Relaxed crystal structures

LiYSe2 (P4/mmm), relaxed in r2SCAN:
{"group": "P4/mmm", "cell": {"a": 4.081, "c": 5.547}, "sites": [["Y", "1a", 0, 0, 0], ["Li", "1d", 0.5, 0.5, 0.5], ["Se", "1c", 0.5, 0.5, 0], ["Se", "1b", 0, 0, 0.5]]}

NaYSe2 (P2/m), relaxed in r2SCAN:
{"group": "P2/m", "cell": {"a": 7.274, "b": 4.137, "c": 10.083, "beta": 88.62}, "sites": [["Y", "1a", 0, 0, 0], ["Y", "2n", 0.1796, 0.5, 0.6607], ["Na", "2m", 0.337, 0, 0.3292], ["Na", "1e", 0.5, 0.5, 0], ["Se", "1c", 0, 0, 0.5], ["Se", "2n", 0.1446, 0.5, 0.1639], ["Se", "2m", 0.3163, 0, 0.8257], ["Se", "1h", 0.5, 0.5, 0.5]]}

NaYSe2 (C2/m), relaxed in r2SCAN:
{"group": "C2/m", "cell": {"a": 13.665, "b": 4.14, "c": 7.267, "beta": 101.63}, "sites": [["Y", "4i", 0.3788, 0, 0.1393], ["Na", "4i", 0.1285, 0, 0.3832], ["Se", "2a", 0, 0, 0], ["Se", "2d", 0, 0.5, 0.5], ["Se", "4i", 0.2458, 0, 0.7728]]}

NaYSe2 (P2/m), relaxed in r2SCAN:
{"group": "P2/m", "cell": {"a": 13.706, "b": 4.143, "c": 7.202, "beta": 101.63}, "sites": [["Y", "1a", 0, 0, 0], ["Y", "2m", 0.2444, 0, 0.7304], ["Y", "1e", 0.5, 0.5, 0], ["Na", "1g", 0.5, 0, 0.5], ["Na", "1f", 0, 0.5, 0.5], ["Na", "2n", 0.2525, 0.5, 0.2523], ["Se", "2n", 0.1238, 0.5, 0.8769], ["Se", "2n", 0.3683, 0.5, 0.6376], ["Se", "2m", 0.1243, 0, 0.3672], ["Se", "2m", 0.3768, 0, 0.1027]]}

BaCaSe2 (R-3m), relaxed in PBE:
{"group": "R-3m", "cell": {"a": 4.457, "c": 21.916}, "sites": [["Ba", "3a", 0, 0, 0], ["Ca", "3b", 0, 0, 0.5], ["Se", "6c", 0, 0, 0.2414]]}

NaYSe2 (C2/m), relaxed in r2SCAN:
{"group": "C2/m", "cell": {"a": 33.756, "b": 4.142, "c": 7.226, "beta": 95.54}, "sites": [["Y", "2a", 0, 0, 0], ["Y", "4i", 0.0975, 0, 0.6799], ["Y", "4i", 0.6995, 0, 0.9002], ["Na", "2d", 0, 0.5, 0.5], ["Na", "4i", 0.6007, 0, 0.2017], ["Na", "4i", 0.1995, 0, 0.395], ["Se", "4i", 0.5494, 0, 0.852], ["Se", "4i", 0.647, 0, 0.5641], ["Se", "4i", 0.0496, 0, 0.3417], ["Se", "4i", 0.1504, 0, 0.0245], ["Se", "4i", 0.2485, 0, 0.7627]]}
